Relaxed structures from a DFT study of Pt(MeCp)Me3 adsorbed on bare amorphous InGaZnO4

They can include metastable forms and reference structures, such as a clean host or a free molecule. Learned potentials proposed many of the starting structures, and made any amorphous part.

A slab (C9Ga12H22In12O51PtZn12), relaxed in r2SCAN+rVV10 with the first 49 atoms held:
119
Lattice="10.829 0 0 0.3179 10.7511 0 0 0 32" pbc="T T F"
H 6.159 1.301 5.038
H 9.985 6.903 5
O 6.706 1.677 5.732
H 1.831 8.44 5.737
O 10.09 6.826 5.95
H 6.772 5.285 6.134
O 8.868 9.608 6.05
O 2.513 8.651 6.381
H 3.297 10.146 6.561
Zn 3.717 7.121 6.902
Zn 6.086 3.032 7.03
O 6.423 4.947 6.963
O 2.601 5.678 7.016
In 7.698 0.346 7.124
Zn 0.766 6.134 7.088
Ga 9.493 8.29 7.071
O 3.888 10.652 7.162
O 5.386 7.717 7.442
O 4.489 2.702 8.114
O 0.259 7.92 8.051
O 1.716 3.176 8.243
Zn 1.709 9.127 8.236
Ga 4.83 9.322 8.173
O 7.258 2.042 8.269
In 2.622 1.39 8.402
H 9.552 5.044 8.396
O 10.501 5.272 8.447
O 8.415 7.617 8.45
O 6.345 10.305 8.376
In 3.377 4.463 8.578
In 6.727 6.307 8.645
O 9.246 10.389 8.787
O 0.994 0.127 8.881
O 3.435 8.629 9.243
In 5.629 1.426 9.6
O 8.09 4.944 9.619
O 4.987 5.459 9.582
Ga 10.218 0.599 9.681
O 9.913 2.411 9.734
Zn 8.079 2.971 9.749
In 10.23 7.105 9.838
In 7.68 9.351 9.783
In 0.573 3.853 9.89
O 3.678 0.929 10.12
O 2.184 5.177 10.183
Zn 4.381 7.154 10.381
O 6.287 7.765 10.385
O 6.467 2.804 10.964
Zn 2.419 8.977 10.968
O 6.559 0.063 11.007
O 0.611 8.41 10.995
O 10.435 5.53 11.192
O 8.83 8.293 11.182
Zn 5.693 4.55 11.285
O 1.503 2.458 11.406
Ga 8.696 5.012 11.413
O 9.989 0.275 11.52
Ga 2.926 1.263 11.799
O 3.242 7.315 11.922
Ga 7.114 7.514 12.116
Ga 10.209 9.245 12.091
In 2.371 5.402 12.222
O 7.149 5.661 12.163
O 9.021 3.421 12.268
O 2.881 10.253 12.289
In 10.644 2.018 12.605
O 4.258 4.565 12.6
In 6.412 1.148 12.693
O 4.359 1.674 12.901
O 5.794 8.384 13.256
Zn 3.894 8.478 13.368
O 8.362 7.808 13.547
Ga 4.709 3.282 13.841
O 1.219 4.699 13.802
O 6.542 2.881 13.936
O 10.682 9.594 13.869
O 1.372 1.49 13.986
Ga 8.278 3.385 13.99
Zn 1.862 10.391 13.981
O 7.502 10.621 14.244
O 9.378 1.947 14.331
Ga 7.063 8.874 14.524
Zn 9.065 0.108 14.694
O 2.527 8.742 14.694
O 8.863 4.926 14.83
Zn 0.792 8.132 14.937
Ga 10.759 5.024 15.149
Ga 8.6 6.779 15.07
In 1.97 3.07 15.164
O 3.915 3.322 15.433
O 10.448 6.817 15.491
O 7.435 7.838 15.992
O 0.514 3.829 16.342
H 2.725 0.127 16.37
H 10.555 1.902 16.846
C 9.28 0.034 16.937
H 8.267 0.423 16.966
C 10.493 0.827 16.993
C 9.97 9.425 17.212
C 1.074 10.713 17.219
C 2.194 0.353 17.3
H 9.272 8.603 17.282
C 0.551 9.37 17.345
H 2.3 1.419 17.518
H 1.135 8.488 17.573
H 3.029 10.556 18.09
Pt 10.513 10.669 19.133
H 10.229 2.453 19.711
H 8.569 1.811 19.863
C 9.62 1.633 20.094
H 8.326 9.612 20.058
H 1.508 0.662 20.407
H 1.688 9.629 20.398
C 9.331 9.671 20.48
H 9.729 8.665 20.62
C 1.153 10.567 20.55
H 9.745 1.555 21.172
H 9.288 10.181 21.442
H 0.745 10.59 21.559

A slab (C9Ga12H22In12O51PtZn12), relaxed in r2SCAN+rVV10 with the first 49 atoms held:
119
Lattice="10.829 0 0 0.3179 10.7511 0 0 0 32" pbc="T T F"
H 6.159 1.301 5.038
H 9.985 6.903 5
O 6.706 1.677 5.732
H 1.831 8.44 5.737
O 10.09 6.826 5.95
H 6.772 5.285 6.134
O 8.868 9.608 6.05
O 2.513 8.651 6.381
H 3.297 10.146 6.561
Zn 3.717 7.121 6.902
Zn 6.086 3.032 7.03
O 6.423 4.947 6.963
O 2.601 5.678 7.016
In 7.698 0.346 7.124
Zn 0.766 6.134 7.088
Ga 9.493 8.29 7.071
O 3.888 10.652 7.162
O 5.386 7.717 7.442
O 4.489 2.702 8.114
O 0.259 7.92 8.051
O 1.716 3.176 8.243
Zn 1.709 9.127 8.236
Ga 4.83 9.322 8.173
O 7.258 2.042 8.269
In 2.622 1.39 8.402
H 9.552 5.044 8.396
O 10.501 5.272 8.447
O 8.415 7.617 8.45
O 6.345 10.305 8.376
In 3.377 4.463 8.578
In 6.727 6.307 8.645
O 9.246 10.389 8.787
O 0.994 0.127 8.881
O 3.435 8.629 9.243
In 5.629 1.426 9.6
O 8.09 4.944 9.619
O 4.987 5.459 9.582
Ga 10.218 0.599 9.681
O 9.913 2.411 9.734
Zn 8.079 2.971 9.749
In 10.23 7.105 9.838
In 7.68 9.351 9.783
In 0.573 3.853 9.89
O 3.678 0.929 10.12
O 2.184 5.177 10.183
Zn 4.381 7.154 10.381
O 6.287 7.765 10.385
O 6.467 2.804 10.964
Zn 2.419 8.977 10.968
O 6.559 0.063 11.006
O 0.611 8.411 10.991
O 10.435 5.531 11.192
O 8.83 8.293 11.183
Zn 5.694 4.55 11.284
O 1.503 2.457 11.411
Ga 8.697 5.012 11.413
O 9.986 0.277 11.519
Ga 2.926 1.259 11.8
O 3.241 7.315 11.92
Ga 7.114 7.514 12.117
Ga 10.21 9.248 12.085
In 2.373 5.401 12.221
O 7.148 5.661 12.162
O 9.026 3.423 12.272
O 2.878 10.251 12.298
In 10.646 2.011 12.609
O 4.258 4.562 12.598
In 6.416 1.143 12.695
O 4.361 1.67 12.9
O 5.796 8.39 13.254
Zn 3.897 8.488 13.357
O 8.361 7.804 13.55
Ga 4.71 3.279 13.838
O 1.223 4.713 13.808
O 6.541 2.878 13.934
O 10.689 9.589 13.861
O 1.378 1.495 13.995
Ga 8.277 3.381 13.99
Zn 1.881 10.399 14.017
O 7.511 10.62 14.243
O 9.372 1.938 14.327
Ga 7.065 8.876 14.526
Zn 9.074 0.095 14.706
O 2.52 8.722 14.681
O 8.853 4.924 14.834
Zn 0.785 8.092 14.859
Ga 10.747 5.018 15.147
Ga 8.593 6.78 15.077
In 1.974 3.085 15.165
O 3.918 3.329 15.432
O 10.445 6.814 15.483
O 7.432 7.842 15.996
O 0.496 3.814 16.335
H 10.53 1.812 16.663
C 10.505 0.752 16.896
C 9.638 10.675 16.938
H 8.296 0.283 16.964
H 2.261 7.999 17.104
H 1.826 0.24 17.206
C 1.107 10.684 17.198
C 10.063 9.354 17.349
H 9.398 8.517 17.498
C 0.64 9.347 17.483
C 1.506 8.191 17.872
H 0.914 7.288 18.018
H 2.051 8.404 18.794
Pt 10.254 0.135 19.107
H 0.127 2.625 19.35
H 9.199 2.461 19.603
C 10.177 2.045 19.846
H 8.131 10.538 19.909
C 9.079 10.438 20.44
H 1.635 0.189 20.473
H 1.118 9.371 20.691
C 0.995 10.456 20.662
H 9.199 9.411 20.786
H 10.324 2.067 20.924
H 8.768 0.362 21.294
H 0.278 0.045 21.616

A slab (C9Ga12H22In12O51PtZn12), relaxed in r2SCAN+rVV10 with the first 49 atoms held:
119
Lattice="10.829 0 0 0.3179 10.7511 0 0 0 32" pbc="T T F"
H 6.159 1.301 5.038
H 9.985 6.903 5
O 6.706 1.677 5.732
H 1.831 8.44 5.737
O 10.09 6.826 5.95
H 6.772 5.285 6.134
O 8.868 9.608 6.05
O 2.513 8.651 6.381
H 3.297 10.146 6.561
Zn 3.717 7.121 6.902
Zn 6.086 3.032 7.03
O 6.423 4.947 6.963
O 2.601 5.678 7.016
In 7.698 0.346 7.124
Zn 0.766 6.134 7.088
Ga 9.493 8.29 7.071
O 3.888 10.652 7.162
O 5.386 7.717 7.442
O 4.489 2.702 8.114
O 0.259 7.92 8.051
O 1.716 3.176 8.243
Zn 1.709 9.127 8.236
Ga 4.83 9.322 8.173
O 7.258 2.042 8.269
In 2.622 1.39 8.402
H 9.552 5.044 8.396
O 10.501 5.272 8.447
O 8.415 7.617 8.45
O 6.345 10.305 8.376
In 3.377 4.463 8.578
In 6.727 6.307 8.645
O 9.246 10.389 8.787
O 0.994 0.127 8.881
O 3.435 8.629 9.243
In 5.629 1.426 9.6
O 8.09 4.944 9.619
O 4.987 5.459 9.582
Ga 10.218 0.599 9.681
O 9.913 2.411 9.734
Zn 8.079 2.971 9.749
In 10.23 7.105 9.838
In 7.68 9.351 9.783
In 0.573 3.853 9.89
O 3.678 0.929 10.12
O 2.184 5.177 10.183
Zn 4.381 7.154 10.381
O 6.287 7.765 10.385
O 6.467 2.804 10.964
Zn 2.419 8.977 10.968
O 6.564 0.064 11.012
O 0.611 8.402 11.004
O 10.436 5.53 11.191
O 8.83 8.289 11.18
Zn 5.694 4.55 11.285
O 1.495 2.457 11.403
Ga 8.697 5.013 11.412
O 9.987 0.264 11.519
Ga 2.92 1.264 11.799
O 3.242 7.318 11.917
Ga 7.116 7.517 12.111
Ga 10.208 9.235 12.101
In 2.369 5.413 12.218
O 7.152 5.664 12.165
O 9.027 3.424 12.271
O 2.866 10.258 12.292
In 10.635 2.003 12.601
O 4.253 4.564 12.595
In 6.412 1.139 12.703
O 4.358 1.67 12.898
O 5.785 8.402 13.226
Zn 3.887 8.482 13.363
O 8.357 7.829 13.548
Ga 4.704 3.281 13.834
O 1.225 4.739 13.812
O 6.535 2.881 13.932
O 10.676 9.586 13.883
O 1.374 1.506 13.978
Ga 8.271 3.381 13.985
Zn 1.855 10.397 13.993
O 9.34 1.916 14.311
O 7.49 10.62 14.283
Ga 7.031 8.873 14.517
Zn 9.055 0.078 14.723
O 2.524 8.734 14.683
O 8.851 4.929 14.816
Zn 0.796 8.123 14.957
In 1.968 3.1 15.147
Ga 10.741 5.038 15.142
Ga 8.575 6.78 15.061
O 3.911 3.329 15.428
O 10.422 6.829 15.497
O 7.344 7.786 15.956
O 0.473 3.807 16.312
H 10.51 1.71 16.375
H 1.904 0.19 16.665
C 10.552 0.684 16.72
C 1.206 10.65 16.891
C 9.732 10.626 17.115
H 8.394 0.225 17.23
C 0.809 9.371 17.421
C 10.233 9.363 17.597
H 8.515 8.097 17.678
H 1.479 8.568 17.699
C 9.436 8.277 18.235
H 10.015 7.355 18.281
H 10.912 2.982 18.686
Pt 0.02 0.41 18.978
H 9.159 8.553 19.256
C 10.515 2.365 19.494
H 2.364 1.346 19.615
H 9.437 2.508 19.585
H 2.575 10.352 19.996
C 1.748 0.564 20.059
H 0.167 2.613 20.438
H 9.183 10.64 20.564
C 10.258 10.687 20.751
H 1.549 0.803 21.102
H 10.62 9.708 21.074
H 10.132 0.667 21.535

A slab (C9Ga12H22In12O51PtZn12), relaxed in r2SCAN+rVV10 with the first 49 atoms held:
119
Lattice="10.829 0 0 0.3179 10.7511 0 0 0 32" pbc="T T F"
H 6.159 1.301 5.038
H 9.985 6.903 5
O 6.706 1.677 5.732
H 1.831 8.44 5.737
O 10.09 6.826 5.95
H 6.772 5.285 6.134
O 8.868 9.608 6.05
O 2.513 8.651 6.381
H 3.297 10.146 6.561
Zn 3.717 7.121 6.902
Zn 6.086 3.032 7.03
O 6.423 4.947 6.963
O 2.601 5.678 7.016
In 7.698 0.346 7.124
Zn 0.766 6.134 7.088
Ga 9.493 8.29 7.071
O 3.888 10.652 7.162
O 5.386 7.717 7.442
O 4.489 2.702 8.114
O 0.259 7.92 8.051
O 1.716 3.176 8.243
Zn 1.709 9.127 8.236
Ga 4.83 9.322 8.173
O 7.258 2.042 8.269
In 2.622 1.39 8.402
H 9.552 5.044 8.396
O 10.501 5.272 8.447
O 8.415 7.617 8.45
O 6.345 10.305 8.376
In 3.377 4.463 8.578
In 6.727 6.307 8.645
O 9.246 10.389 8.787
O 0.994 0.127 8.881
O 3.435 8.629 9.243
In 5.629 1.426 9.6
O 8.09 4.944 9.619
O 4.987 5.459 9.582
Ga 10.218 0.599 9.681
O 9.913 2.411 9.734
Zn 8.079 2.971 9.749
In 10.23 7.105 9.838
In 7.68 9.351 9.783
In 0.573 3.853 9.89
O 3.678 0.929 10.12
O 2.184 5.177 10.183
Zn 4.381 7.154 10.381
O 6.287 7.765 10.385
O 6.467 2.804 10.964
Zn 2.419 8.977 10.968
O 6.555 0.069 10.985
O 0.607 8.435 10.958
O 10.433 5.529 11.195
O 8.83 8.289 11.2
Zn 5.706 4.565 11.295
O 1.518 2.479 11.429
Ga 8.692 5.014 11.422
O 9.99 0.308 11.533
Ga 2.933 1.268 11.793
O 3.204 7.295 11.9
Ga 10.208 9.264 12.051
In 2.367 5.366 12.223
O 7.155 5.68 12.168
Ga 7.09 7.547 12.164
O 9.028 3.425 12.303
O 2.865 10.265 12.284
In 10.67 2.055 12.637
O 4.265 4.564 12.61
In 6.412 1.172 12.66
O 4.357 1.672 12.907
O 5.744 8.354 13.255
Zn 3.879 8.468 13.319
O 8.244 7.889 13.619
Ga 4.705 3.279 13.849
O 1.213 4.666 13.805
O 10.703 9.572 13.832
O 6.543 2.894 13.935
O 1.37 1.495 14.035
Ga 8.282 3.381 14.027
Zn 1.881 10.407 13.997
O 7.519 10.596 14.108
Zn 9.031 0.086 14.436
O 9.393 1.939 14.387
O 2.515 8.726 14.636
Zn 0.843 8.022 14.744
Ga 6.795 8.966 14.702
O 8.859 4.942 14.842
Ga 8.633 6.818 15.024
In 1.964 3.067 15.236
Ga 10.753 5.01 15.159
H 4.809 10.317 15.279
O 3.92 3.3 15.448
O 10.479 6.828 15.41
H 6.92 1.264 16.13
O 7.539 7.847 16.062
C 5.335 9.768 16.063
H 4.156 7.864 16.234
H 9.782 9.278 16.282
O 0.521 3.866 16.382
H 5.403 1.869 16.744
C 4.749 8.622 16.724
H 8.859 0.067 17.045
C 6.219 1.171 16.963
C 6.021 10.532 17.097
C 9.498 9.782 17.214
H 6.713 1.497 17.88
H 8.745 6.373 17.858
Pt 7.892 8.808 17.941
H 10.351 9.778 17.892
H 10.182 7.412 18.031
C 5.108 8.629 18.052
C 5.87 9.831 18.305
C 9.156 7.253 18.362
H 4.833 7.889 18.791
H 6.029 10.273 19.277
H 9.144 7.092 19.44
C 8.348 9.613 19.762
H 8.204 10.696 19.764
H 9.383 9.398 20.029
H 7.696 9.173 20.522
